Relaxed structures from a DFT study of RuO(Me-amd) adsorbed on Ru(10-15)

They can include metastable forms and reference structures, such as a clean host or a free molecule. Learned potentials proposed many of the starting structures, and made any amorphous part.

A slab (C4H9N2ORu81), relaxed in rev-vdW-DF2 with the first 40 atoms held:
97
Lattice="12.5651 0 0 -1.1695 10.7792 0 0 0 25" pbc="T T F"
Ru 6.883 0.747 6
Ru 6.591 3.442 6
Ru 6.299 6.136 6
Ru 6.006 8.831 6
Ru 0.308 0.034 6.134
Ru 0.016 2.728 6.134
Ru -0.276 5.423 6.134
Ru -0.569 8.118 6.134
Ru 4.544 1.856 6.803
Ru 4.252 4.551 6.803
Ru 3.96 7.246 6.803
Ru 3.667 9.941 6.803
Ru 10.535 1.143 6.937
Ru 10.242 3.838 6.937
Ru 9.95 6.533 6.937
Ru 9.657 9.227 6.937
Ru 2.498 0.271 7.607
Ru 2.205 2.966 7.607
Ru 1.913 5.661 7.607
Ru 1.621 8.355 7.607
Ru 8.196 2.252 7.741
Ru 7.903 4.947 7.741
Ru 7.611 7.642 7.741
Ru 7.318 10.337 7.741
Ru 0.159 1.381 8.411
Ru -0.134 4.075 8.411
Ru -0.426 6.77 8.411
Ru -0.718 9.465 8.411
Ru 6.149 0.667 8.544
Ru 5.857 3.362 8.544
Ru 5.564 6.057 8.544
Ru 5.272 8.752 8.544
Ru 10.385 2.49 9.214
Ru 10.092 5.185 9.214
Ru 9.8 7.88 9.214
Ru 9.508 10.574 9.214
Ru 3.81 1.777 9.348
Ru 3.518 4.471 9.348
Ru 3.225 7.166 9.348
Ru 2.933 9.861 9.348
Ru 8.349 0.901 10
Ru 8.051 3.606 10.013
Ru 7.77 6.3 10.004
Ru 7.465 8.989 10.004
Ru 1.766 0.194 10.141
Ru 1.461 2.883 10.123
Ru 1.177 5.576 10.121
Ru 0.89 8.277 10.125
Ru 5.992 2.014 10.817
Ru 5.699 4.715 10.824
Ru 5.422 7.405 10.791
Ru 5.125 10.108 10.793
Ru 11.984 1.301 10.929
Ru 11.685 3.988 10.932
Ru 11.385 6.684 10.934
Ru 11.095 9.361 10.906
Ru 3.664 3.123 11.566
Ru 3.046 8.514 11.649
Ru 3.926 0.424 11.653
Ru 9.588 2.402 11.728
Ru 9.331 5.1 11.748
Ru 3.34 5.825 11.651
Ru 9.048 7.808 11.742
Ru 8.757 10.483 11.719
Ru 0.982 6.915 12.334
Ru 0.674 9.588 12.335
Ru 1.284 4.275 12.415
Ru 7.568 0.82 12.473
Ru 1.565 1.46 12.495
Ru 7.321 3.523 12.46
Ru 6.995 6.231 12.466
Ru 6.665 8.912 12.473
Ru 11.823 2.648 13.134
Ru 11.594 5.354 13.076
Ru 11.291 8.034 13.079
Ru 10.883 10.711 13.102
Ru 4.742 7.324 13.222
Ru 4.446 10.059 13.22
Ru 5.319 1.881 13.295
Ru 5.011 4.76 13.306
Ru 2.964 3.001 13.999
N 1.534 1.683 14.578
O 4.791 3.32 14.627
N 11.769 1.203 14.735
C 0.209 2.156 14.954
H 2.993 0.235 15.09
H 9.849 0.488 15.161
C 2.059 0.643 15.496
H 0.155 10.602 15.589
C 10.637 1.069 15.657
H 10.218 2.045 15.945
H 0.942 3.84 16.05
C 0.157 3.077 16.151
H 11.759 3.598 16.221
H 2.25 1.079 16.492
H 10.962 0.534 16.566
H 0.319 2.524 17.095

A slab (C4H9N2ORu81), relaxed in rev-vdW-DF2 with the first 40 atoms held:
97
Lattice="12.5651 0 0 -1.1695 10.7792 0 0 0 25" pbc="T T F"
Ru 6.883 0.747 6
Ru 6.591 3.442 6
Ru 6.299 6.136 6
Ru 6.006 8.831 6
Ru 0.308 0.034 6.134
Ru 0.016 2.728 6.134
Ru -0.276 5.423 6.134
Ru -0.569 8.118 6.134
Ru 4.544 1.856 6.803
Ru 4.252 4.551 6.803
Ru 3.96 7.246 6.803
Ru 3.667 9.941 6.803
Ru 10.535 1.143 6.937
Ru 10.242 3.838 6.937
Ru 9.95 6.533 6.937
Ru 9.657 9.227 6.937
Ru 2.498 0.271 7.607
Ru 2.205 2.966 7.607
Ru 1.913 5.661 7.607
Ru 1.621 8.355 7.607
Ru 8.196 2.252 7.741
Ru 7.903 4.947 7.741
Ru 7.611 7.642 7.741
Ru 7.318 10.337 7.741
Ru 0.159 1.381 8.411
Ru -0.134 4.075 8.411
Ru -0.426 6.77 8.411
Ru -0.718 9.465 8.411
Ru 6.149 0.667 8.544
Ru 5.857 3.362 8.544
Ru 5.564 6.057 8.544
Ru 5.272 8.752 8.544
Ru 10.385 2.49 9.214
Ru 10.092 5.185 9.214
Ru 9.8 7.88 9.214
Ru 9.508 10.574 9.214
Ru 3.81 1.777 9.348
Ru 3.518 4.471 9.348
Ru 3.225 7.166 9.348
Ru 2.933 9.861 9.348
Ru 8.34 0.904 10.008
Ru 8.057 3.6 10.007
Ru 7.752 6.288 10.002
Ru 7.453 8.992 10.016
Ru 1.763 0.188 10.124
Ru 1.478 2.889 10.111
Ru 1.185 5.577 10.112
Ru 0.888 8.277 10.129
Ru 6 2.021 10.795
Ru 5.709 4.706 10.797
Ru 5.423 7.422 10.816
Ru 5.126 10.091 10.814
Ru 11.981 1.3 10.937
Ru 11.671 3.992 10.945
Ru 11.4 6.695 10.94
Ru 11.11 9.384 10.929
Ru 3.624 3.122 11.637
Ru 3.336 5.819 11.649
Ru 3.037 8.514 11.644
Ru 3.919 0.42 11.654
Ru 9.624 2.395 11.738
Ru 9.332 5.113 11.737
Ru 9.075 7.721 11.702
Ru 8.77 10.571 11.734
Ru 1.613 1.569 12.312
Ru 1.284 4.229 12.32
Ru 1.018 6.902 12.329
Ru 0.706 9.609 12.334
Ru 7.522 0.852 12.477
Ru 7.263 3.517 12.473
Ru 6.944 6.166 12.474
Ru 6.627 8.904 12.602
Ru 11.903 2.672 13.089
Ru 11.613 5.344 13.095
Ru 11.238 8.037 13.145
Ru 10.959 10.732 13.149
Ru 5.3 1.944 13.226
Ru 5.009 4.628 13.226
Ru 4.68 7.291 13.254
Ru 4.378 10.051 13.253
Ru 8.948 9.089 13.732
O 7.27 8.758 14.507
N 10.477 8.482 15.156
N -1.15 10.598 15.19
H 9.416 6.683 15.307
H 0.505 1.844 15.362
H 1.864 0.755 15.682
C 0.777 0.887 15.834
C 11.237 9.444 15.796
C 10.069 7.3 15.937
H 10.933 6.684 16.238
H 9.5 7.595 16.834
H 0.557 0.964 16.91
H -0.285 8.106 17.098
C -0.721 9.114 17.129
H 0.069 9.818 17.405
H 11.081 9.115 17.924

A slab (C4H9N2ORu81), relaxed in rev-vdW-DF2 with the first 40 atoms held:
97
Lattice="12.5651 0 0 -1.1695 10.7792 0 0 0 25" pbc="T T F"
Ru 6.883 0.747 6
Ru 6.591 3.442 6
Ru 6.299 6.136 6
Ru 6.006 8.831 6
Ru 0.308 0.034 6.134
Ru 0.016 2.728 6.134
Ru -0.276 5.423 6.134
Ru -0.569 8.118 6.134
Ru 4.544 1.856 6.803
Ru 4.252 4.551 6.803
Ru 3.96 7.246 6.803
Ru 3.667 9.941 6.803
Ru 10.535 1.143 6.937
Ru 10.242 3.838 6.937
Ru 9.95 6.533 6.937
Ru 9.657 9.227 6.937
Ru 2.498 0.271 7.607
Ru 2.205 2.966 7.607
Ru 1.913 5.661 7.607
Ru 1.621 8.355 7.607
Ru 8.196 2.252 7.741
Ru 7.903 4.947 7.741
Ru 7.611 7.642 7.741
Ru 7.318 10.337 7.741
Ru 0.159 1.381 8.411
Ru -0.134 4.075 8.411
Ru -0.426 6.77 8.411
Ru -0.718 9.465 8.411
Ru 6.149 0.667 8.544
Ru 5.857 3.362 8.544
Ru 5.564 6.057 8.544
Ru 5.272 8.752 8.544
Ru 10.385 2.49 9.214
Ru 10.092 5.185 9.214
Ru 9.8 7.88 9.214
Ru 9.508 10.574 9.214
Ru 3.81 1.777 9.348
Ru 3.518 4.471 9.348
Ru 3.225 7.166 9.348
Ru 2.933 9.861 9.348
Ru 8.346 0.903 10.004
Ru 8.046 3.597 10.005
Ru 7.748 6.295 10.025
Ru 7.462 8.993 10.021
Ru 1.769 0.192 10.112
Ru 1.478 2.882 10.113
Ru 1.18 5.576 10.123
Ru 0.885 8.275 10.122
Ru 6.001 2.018 10.797
Ru 5.723 4.714 10.809
Ru 5.422 7.399 10.815
Ru 5.116 10.104 10.794
Ru 11.963 1.295 10.946
Ru 11.68 3.986 10.931
Ru 11.407 6.689 10.927
Ru 11.094 9.388 10.934
Ru 3.913 0.422 11.647
Ru 3.621 3.122 11.642
Ru 3.334 5.82 11.639
Ru 3.037 8.509 11.64
Ru 9.624 2.412 11.731
Ru 9.356 5.031 11.724
Ru 9.054 7.86 11.719
Ru 8.766 10.493 11.708
Ru 1.567 1.531 12.322
Ru 1.303 4.208 12.324
Ru 1.037 6.924 12.315
Ru 0.711 9.63 12.325
Ru 7.526 0.843 12.467
Ru 7.249 3.486 12.476
Ru 6.668 8.918 12.538
Ru 6.933 6.225 12.621
Ru 11.906 2.662 13.092
Ru 11.04 10.734 13.095
Ru 5.287 1.935 13.221
Ru 4.966 4.599 13.238
Ru 11.53 5.386 13.153
Ru 4.63 7.338 13.246
Ru 11.249 7.983 13.15
Ru 4.376 10.04 13.228
Ru 9.334 6.45 13.791
H 8.263 0.217 14.646
N 7.303 8.903 14.551
N 7.432 6.549 14.696
O 11.102 6.648 14.724
H 6.774 4.595 15.107
H 8.717 10.402 15.064
C 7.638 7.821 15.236
C 7.633 10.189 15.168
C 7.076 5.493 15.671
H 7.345 10.23 16.23
H 7.923 5.204 16.312
H 6.233 5.822 16.302
C 8.193 7.92 16.637
H 8.96 8.703 16.691
H 8.66 6.982 16.95
H 7.4 8.172 17.362

A slab (C4H9N2ORu81), relaxed in rev-vdW-DF2 with the first 40 atoms held:
97
Lattice="12.5651 0 0 -1.1695 10.7792 0 0 0 25" pbc="T T F"
Ru 6.883 0.747 6
Ru 6.591 3.442 6
Ru 6.299 6.136 6
Ru 6.006 8.831 6
Ru 0.308 0.034 6.134
Ru 0.016 2.728 6.134
Ru -0.276 5.423 6.134
Ru -0.569 8.118 6.134
Ru 4.544 1.856 6.803
Ru 4.252 4.551 6.803
Ru 3.96 7.246 6.803
Ru 3.667 9.941 6.803
Ru 10.535 1.143 6.937
Ru 10.242 3.838 6.937
Ru 9.95 6.533 6.937
Ru 9.657 9.227 6.937
Ru 2.498 0.271 7.607
Ru 2.205 2.966 7.607
Ru 1.913 5.661 7.607
Ru 1.621 8.355 7.607
Ru 8.196 2.252 7.741
Ru 7.903 4.947 7.741
Ru 7.611 7.642 7.741
Ru 7.318 10.337 7.741
Ru 0.159 1.381 8.411
Ru -0.134 4.075 8.411
Ru -0.426 6.77 8.411
Ru -0.718 9.465 8.411
Ru 6.149 0.667 8.544
Ru 5.857 3.362 8.544
Ru 5.564 6.057 8.544
Ru 5.272 8.752 8.544
Ru 10.385 2.49 9.214
Ru 10.092 5.185 9.214
Ru 9.8 7.88 9.214
Ru 9.508 10.574 9.214
Ru 3.81 1.777 9.348
Ru 3.518 4.471 9.348
Ru 3.225 7.166 9.348
Ru 2.933 9.861 9.348
Ru 8.348 0.904 10.002
Ru 8.052 3.598 10.014
Ru 7.769 6.299 10.001
Ru 7.469 8.991 10.007
Ru 1.767 0.197 10.144
Ru 1.46 2.886 10.137
Ru 1.174 5.573 10.114
Ru 0.891 8.277 10.118
Ru 5.992 2.011 10.821
Ru 5.7 4.715 10.821
Ru 5.419 7.399 10.793
Ru 5.123 10.11 10.794
Ru 11.982 1.293 10.931
Ru 11.676 3.999 10.914
Ru 11.385 6.683 10.929
Ru 11.091 9.372 10.921
Ru 3.703 3.13 11.54
Ru 3.927 0.429 11.649
Ru 9.605 2.406 11.748
Ru 9.326 5.102 11.745
Ru 3.336 5.815 11.652
Ru 3.049 8.509 11.65
Ru 8.746 10.485 11.742
Ru 9.037 7.796 11.753
Ru 0.991 6.918 12.331
Ru 0.691 9.579 12.326
Ru 1.241 4.295 12.426
Ru 7.564 0.822 12.48
Ru 1.517 1.435 12.52
Ru 7.32 3.521 12.466
Ru 6.995 6.23 12.468
Ru 6.664 8.905 12.472
Ru 11.742 2.633 13.097
Ru 11.586 5.372 13.072
Ru 11.295 8.025 13.075
Ru 10.928 10.65 13.074
Ru 4.741 7.308 13.224
Ru 4.446 10.048 13.22
Ru 5.312 1.881 13.313
Ru 4.995 4.714 13.314
Ru 2.87 3.133 13.886
H 2.028 10.749 14.562
N 1.783 1.519 14.699
O 4.742 3.26 14.651
N 12.229 2.463 15.075
C 2.588 0.45 15.34
H 10.276 3.117 15.432
C 0.834 2.083 15.551
H 0.754 10.469 15.785
C 11.227 3.041 15.975
H 3.27 0.846 16.108
H 11.522 4.056 16.296
H 11.068 2.411 16.864
C 1.147 2.203 17.019
H 2.227 2.236 17.194
H 0.706 3.118 17.433
H 0.738 1.349 17.585
